Relaxed point defects in PrSn3 (Pm-3m)

Each is one defect in a periodic cell, named by the atoms that it adds and removes. Nearby atoms may have rearranged, and its site needn't be the most stable one. Unless it was free, the lattice is the bulk crystal's, which may come from another functional.

One interstitial H atom (HPr8Sn24), relaxed in r2SCAN+rVV10 with the lattice free:
33
Lattice="9.5452 0 0 0 9.5223 -0.0415 0 -0.0415 9.5223" pbc="T T T"
Pr 0.218 0.012 0.01
Pr 4.534 0.012 0.01
Sn 7.148 2.246 -0.006
H 2.376 0.683 0.681
Sn 7.148 -0.004 2.245
Sn 2.376 4.782 2.259
Sn 4.763 7.114 2.324
Sn 9.534 7.114 2.324
Sn 4.754 2.361 2.359
Sn 9.543 2.361 2.359
Sn 7.148 4.692 2.414
Sn 2.376 9.348 2.563
Sn 7.148 2.415 4.69
Pr 0.079 4.715 4.713
Pr 4.673 4.715 4.713
Sn 7.148 7.02 4.728
Pr 4.926 9.483 4.704
Pr 9.371 9.483 4.704
Sn 2.376 2.261 4.78
Sn 2.376 7.152 4.785
Sn 7.148 4.73 7.018
Sn 2.376 9.486 6.957
Sn 4.763 2.326 7.112
Sn 9.534 2.326 7.112
Sn 4.789 7.109 7.107
Sn 9.507 7.109 7.107
Sn 2.376 4.787 7.151
Sn 7.148 9.476 7.218
Sn 2.376 2.565 9.346
Pr 4.926 4.706 9.481
Pr 9.371 4.706 9.481
Sn 2.376 6.959 9.484
Sn 7.148 7.22 9.474
